Relaxed structures from a DFT study of Si on Ti's site paired with one Ti vacancy in TiSi (Pnma)

They can include metastable forms and reference structures, such as a clean host or a free molecule. Learned potentials proposed many of the starting structures, and made any amorphous part.

A periodic cell (Si49Ti46), relaxed in r2SCAN:
95
Lattice="6.5063 0 9.9791 6.5063 0 -9.9791 6.5063 10.8941 0" pbc="T T T"
Ti 10.891 8.152 -8.113
Si 12.638 9.955 -8.134
Ti 8.583 2.766 -6.818
Ti 8.614 6.352 -6.845
Si 6.763 0.942 -6.747
Si 13.296 8.155 -6.75
Si 10.046 4.543 -5.717
Si 10.049 8.177 -5.702
Ti 5.351 2.744 -5.62
Ti 11.869 6.346 -5.633
Ti 11.874 10 -5.613
Ti 7.649 0.925 -4.353
Ti 7.658 4.535 -4.367
Ti 14.167 8.192 -4.353
Si 9.488 2.708 -4.28
Si 9.475 6.357 -4.268
Si 9.474 9.992 -4.257
Si 15.989 10.029 -4.294
Si 6.224 2.733 -3.217
Si 6.22 6.361 -3.225
Si 12.736 6.364 -3.222
Si 12.737 10 -3.214
Ti 4.406 0.918 -3.138
Ti 10.917 0.918 -3.127
Ti 10.91 4.543 -3.136
Ti 10.912 8.176 -3.128
Ti 8.621 2.729 -1.86
Ti 8.619 6.362 -1.855
Ti 15.133 6.37 -1.858
Ti 15.138 10.002 -1.857
Si 6.803 0.92 -1.758
Si 6.801 4.552 -1.783
Si 13.314 4.554 -1.773
Si 6.797 8.169 -1.775
Si 13.316 8.177 -1.779
Ti 8.626 9.988 -1.824
Si 3.59 0.931 -0.75
Si 10.056 0.92 -0.704
Ti 5.377 2.764 -0.657
Ti 11.85 2.755 -0.662
Si 3.533 4.545 -0.695
Si 10.044 4.548 -0.727
Si 10.048 8.162 -0.706
Si 16.572 8.19 -0.716
Ti 11.887 9.975 -0.667
Ti 5.366 6.362 -0.64
Ti 11.873 6.363 -0.641
Ti 18.431 10.017 -0.602
Si 1.174 0.139 0.467
Ti 7.66 0.912 0.647
Ti 7.644 4.54 0.636
Ti 14.173 4.559 0.63
Ti 7.679 8.183 0.644
Ti 14.163 8.189 0.64
Si 2.972 2.691 0.713
Si 9.463 2.741 0.718
Si 9.476 6.343 0.724
Si 15.981 6.369 0.714
Si 15.98 9.996 0.728
Si 9.737 10.006 0.799
Si 12.797 2.693 1.721
Si 6.123 2.675 1.788
Ti 4.398 4.549 1.85
Si 6.227 6.357 1.769
Si 12.75 6.352 1.765
Si 12.637 10.033 1.79
Ti 10.863 0.945 1.878
Ti 10.913 4.537 1.86
Ti 10.932 8.113 1.87
Ti 8.625 2.719 3.134
Ti 8.613 6.365 3.134
Ti 8.566 10.005 3.085
Ti 15.135 10.002 3.138
Si 6.754 0.911 3.224
Si 6.797 4.528 3.183
Si 13.275 4.542 3.199
Si 13.312 8.19 3.188
Si 3.58 0.92 4.167
Si 10.051 0.916 4.279
Si 10.046 4.554 4.266
Ti 11.87 6.384 4.342
Si 10.033 8.195 4.254
Ti 5.372 2.752 4.359
Ti 11.889 9.973 4.376
Ti 7.654 0.917 5.63
Ti 7.651 4.553 5.616
Ti 14.154 8.179 5.622
Si 9.476 2.735 5.706
Si 9.48 6.374 5.707
Si 6.226 2.742 6.743
Ti 10.91 8.195 6.834
Si 12.749 10.004 6.785
Ti 10.898 4.547 6.854
Ti 8.632 2.752 8.104
Si 6.819 0.961 8.205

A periodic cell (Si49Ti46), relaxed in r2SCAN:
95
Lattice="6.5063 0 9.9791 6.5063 0 -9.9791 6.5063 10.8941 0" pbc="T T T"
Si 12.726 9.983 -8.168
Ti 10.906 8.156 -8.128
Si 6.892 0.943 -6.777
Ti 8.612 6.369 -6.85
Si 13.279 8.147 -6.75
Si 9.95 4.474 -5.779
Si 10.059 8.159 -5.708
Ti 5.36 2.718 -5.646
Ti 11.849 6.307 -5.639
Ti 11.872 9.982 -5.632
Ti 14.157 8.152 -4.352
Ti 7.668 0.863 -4.334
Si 9.439 2.706 -4.267
Ti 7.655 4.539 -4.346
Si 9.489 6.334 -4.286
Si 9.476 9.974 -4.274
Si 15.982 9.932 -4.221
Si 6.23 2.703 -3.237
Ti 10.902 4.514 -3.155
Si 6.229 6.338 -3.222
Si 12.71 6.347 -3.227
Si 12.725 9.974 -3.216
Ti 4.397 0.896 -3.148
Ti 10.904 0.903 -3.147
Ti 10.896 8.166 -3.126
Ti 8.62 6.335 -1.864
Ti 15.109 6.359 -1.867
Ti 8.614 9.978 -1.857
Si 6.784 0.902 -1.761
Ti 8.615 2.711 -1.848
Si 6.787 4.521 -1.78
Si 13.289 4.535 -1.795
Si 6.802 8.154 -1.773
Si 13.287 8.158 -1.775
Ti 15.107 9.975 -1.833
Si 3.535 4.565 -0.755
Si 3.556 0.891 -0.726
Si 10.048 0.896 -0.72
Ti 5.341 2.73 -0.661
Si 10.046 4.526 -0.727
Si 10.023 8.175 -0.701
Si 16.552 8.169 -0.724
Ti 11.865 9.96 -0.66
Ti 11.867 2.714 -0.635
Ti 5.359 6.352 -0.645
Ti 11.863 6.351 -0.634
Ti 18.389 9.977 -0.627
Ti 1.118 0.855 0.615
Ti 7.666 0.872 0.64
Si 2.847 2.772 0.619
Ti 7.646 4.533 0.633
Ti 14.112 4.592 0.585
Ti 7.66 8.185 0.639
Ti 14.143 8.182 0.647
Si 9.463 2.712 0.724
Si 9.466 6.34 0.719
Si 15.953 6.372 0.707
Si 15.988 9.978 0.73
Si 9.563 10.036 0.788
Si 6.221 2.668 1.763
Si 12.781 2.719 1.762
Ti 10.904 4.52 1.847
Ti 4.425 4.6 1.796
Si 12.723 6.341 1.801
Si 6.244 6.366 1.763
Si 12.61 10.032 1.795
Ti 10.909 0.911 1.852
Ti 10.899 8.141 1.859
Si 3.904 2.222 2.493
Ti 8.603 2.7 3.131
Ti 8.611 6.344 3.133
Ti 15.14 9.963 3.134
Si 6.789 0.859 3.237
Si 6.795 4.531 3.193
Si 13.405 4.484 3.189
Si 13.289 8.181 3.191
Ti 8.587 9.929 3.17
Si 3.496 0.845 4.311
Si 10.057 0.894 4.254
Si 10.048 4.524 4.25
Ti 11.874 6.337 4.338
Si 10.053 8.143 4.27
Ti 5.41 2.73 4.392
Ti 11.866 9.941 4.392
Ti 7.66 0.894 5.631
Ti 7.648 4.528 5.619
Ti 14.159 8.153 5.619
Si 9.479 2.711 5.686
Si 9.477 6.334 5.705
Si 6.225 2.707 6.779
Ti 10.911 4.519 6.826
Ti 10.916 8.138 6.848
Si 12.732 9.97 6.775
Ti 8.621 2.704 8.083
Si 6.796 0.895 8.207

A periodic cell (Si49Ti46), relaxed in r2SCAN:
95
Lattice="6.5063 0 9.9791 6.5063 0 -9.9791 6.5063 10.8941 0" pbc="T T T"
Si 7.706 1.683 -9.497
Si 12.823 10.022 -8.244
Ti 10.939 8.178 -8.105
Ti 8.592 2.71 -6.88
Ti 8.64 6.351 -6.83
Si 13.301 8.174 -6.765
Si 6.789 0.88 -6.732
Si 10.059 4.521 -5.711
Si 10.072 8.161 -5.698
Ti 5.394 2.715 -5.599
Ti 11.897 6.331 -5.622
Ti 11.884 9.972 -5.605
Ti 14.191 8.181 -4.352
Ti 7.675 0.896 -4.339
Si 9.509 2.687 -4.28
Ti 7.687 4.523 -4.338
Si 9.506 6.341 -4.257
Si 9.503 9.981 -4.259
Si 16.021 10.007 -4.266
Si 6.257 2.715 -3.2
Si 6.255 6.351 -3.207
Si 12.752 6.354 -3.21
Si 12.756 9.982 -3.203
Ti 4.432 0.903 -3.123
Ti 10.943 0.903 -3.113
Ti 10.936 4.52 -3.131
Ti 10.924 8.168 -3.111
Ti 8.658 9.963 -1.861
Ti 8.658 2.713 -1.843
Si 6.836 4.538 -1.764
Si 13.329 4.546 -1.761
Ti 8.653 6.345 -1.843
Ti 15.151 6.353 -1.84
Si 6.834 8.162 -1.758
Si 13.333 8.163 -1.768
Ti 15.153 9.986 -1.846
Si 6.829 0.901 -1.744
Si 3.616 0.89 -0.735
Si 10.082 0.901 -0.689
Ti 5.407 2.74 -0.653
Si 10.092 4.526 -0.701
Si 3.568 4.553 -0.692
Si 10.065 8.17 -0.681
Si 16.576 8.167 -0.712
Ti 11.95 2.698 -0.587
Ti 5.393 6.352 -0.627
Ti 11.899 6.353 -0.626
Ti 11.91 9.952 -0.642
Ti 18.383 9.96 -0.648
Ti 7.693 8.157 0.644
Ti 7.686 0.909 0.662
Si 9.5 2.719 0.742
Ti 7.682 4.526 0.655
Ti 14.212 4.532 0.659
Si 9.5 6.346 0.729
Si 16.008 6.372 0.738
Ti 14.177 8.175 0.65
Si 9.505 10.025 0.728
Si 15.995 9.974 0.732
Si 3.257 2.709 0.813
Si 6.157 2.683 1.805
Si 6.27 6.364 1.779
Si 12.76 6.358 1.783
Si 12.655 10.04 1.803
Ti 10.888 0.876 1.893
Si 12.664 2.761 1.86
Ti 4.452 4.603 1.884
Ti 10.917 4.564 1.881
Ti 10.931 8.166 1.864
Ti 8.64 6.364 3.149
Ti 15.157 9.996 3.148
Si 6.78 0.91 3.238
Ti 8.655 2.714 3.153
Si 6.832 4.526 3.202
Si 13.322 4.56 3.244
Si 13.329 8.187 3.197
Ti 8.609 9.95 3.176
Si 3.607 0.901 4.181
Si 10.077 0.905 4.294
Si 10.075 4.538 4.292
Si 10.072 8.172 4.277
Ti 5.409 2.742 4.391
Ti 11.895 6.369 4.36
Ti 11.905 9.963 4.374
Ti 7.68 0.904 5.644
Ti 7.673 4.536 5.637
Ti 14.184 8.162 5.63
Si 9.5 2.723 5.736
Si 9.501 6.358 5.726
Si 6.269 2.711 6.8
Si 12.758 9.973 6.757
Ti 10.938 4.54 6.866
Ti 10.936 8.172 6.857
Si 6.845 0.86 8.22
Ti 8.652 2.727 8.17

A periodic cell (Si49Ti46), relaxed in r2SCAN:
95
Lattice="6.5063 0 9.9791 6.5063 0 -9.9791 6.5063 10.8941 0" pbc="T T T"
Si 12.74 9.988 -8.207
Ti 10.909 8.171 -8.116
Si 6.782 0.907 -6.752
Ti 8.63 2.703 -6.837
Ti 8.617 6.373 -6.841
Si 13.312 8.174 -6.768
Si 10.042 4.543 -5.723
Si 10.051 8.186 -5.684
Ti 5.372 2.721 -5.626
Ti 11.871 6.346 -5.642
Ti 11.878 9.988 -5.626
Si 9.946 0.907 -5.514
Ti 7.645 4.558 -4.355
Ti 14.151 8.15 -4.355
Ti 7.63 0.907 -4.325
Si 9.489 6.353 -4.268
Si 9.372 10.036 -4.284
Si 9.446 2.767 -4.222
Si 15.952 9.942 -4.222
Ti 4.405 0.907 -3.152
Si 6.217 2.729 -3.215
Si 12.72 6.35 -3.221
Si 6.213 6.359 -3.221
Si 12.724 9.98 -3.215
Ti 10.885 0.907 -3.103
Ti 10.922 4.531 -3.133
Ti 10.903 8.181 -3.142
Ti 8.609 6.356 -1.865
Ti 15.115 6.352 -1.865
Si 6.783 0.907 -1.758
Ti 8.605 2.722 -1.831
Si 6.793 4.55 -1.781
Si 13.287 4.518 -1.8
Si 6.78 8.191 -1.8
Si 13.299 8.159 -1.781
Ti 8.626 9.978 -1.822
Ti 15.112 9.987 -1.831
Si 3.574 0.907 -0.75
Si 10.05 0.907 -0.71
Ti 5.364 2.763 -0.672
Si 10.053 4.536 -0.726
Si 3.534 4.56 -0.729
Si 10.04 8.149 -0.729
Si 16.559 8.173 -0.726
Ti 11.87 9.946 -0.671
Ti 11.876 2.712 -0.644
Ti 5.364 6.358 -0.643
Ti 11.87 6.351 -0.643
Ti 18.382 9.997 -0.644
Ti 7.687 0.907 0.636
Ti 7.653 4.528 0.641
Ti 14.18 4.518 0.629
Ti 7.673 8.191 0.629
Ti 14.159 8.181 0.641
Ti 1.165 0.907 0.659
Si 3.065 2.719 0.745
Si 9.488 2.726 0.721
Si 9.465 6.343 0.716
Si 15.972 6.366 0.716
Si 9.572 9.99 0.745
Si 15.994 9.983 0.721
Si 6.147 2.643 1.763
Si 12.74 2.72 1.772
Ti 4.42 4.588 1.842
Si 12.755 6.344 1.765
Si 6.249 6.365 1.765
Ti 10.926 8.12 1.842
Si 12.654 10.066 1.763
Ti 10.916 0.907 1.856
Ti 10.909 4.538 1.863
Si 3.99 0.907 2.248
Ti 8.631 2.746 3.102
Ti 8.617 6.335 3.138
Ti 8.63 10.005 3.142
Ti 15.137 9.963 3.102
Si 6.775 4.511 3.191
Si 13.312 4.534 3.211
Si 13.281 8.197 3.191
Si 6.868 0.907 3.307
Si 10.006 0.907 4.257
Ti 5.287 2.686 4.294
Si 10.051 4.523 4.295
Ti 11.871 6.363 4.337
Si 10.042 8.166 4.256
Ti 11.793 10.023 4.294
Ti 7.652 4.55 5.61
Ti 14.158 8.158 5.61
Si 9.372 2.673 5.695
Si 9.489 6.356 5.711
Si 6.311 2.657 6.695
Si 12.817 10.052 6.695
Ti 10.903 4.528 6.837
Ti 10.922 8.178 6.846
Si 6.827 0.907 8.207
Ti 8.626 2.731 8.157
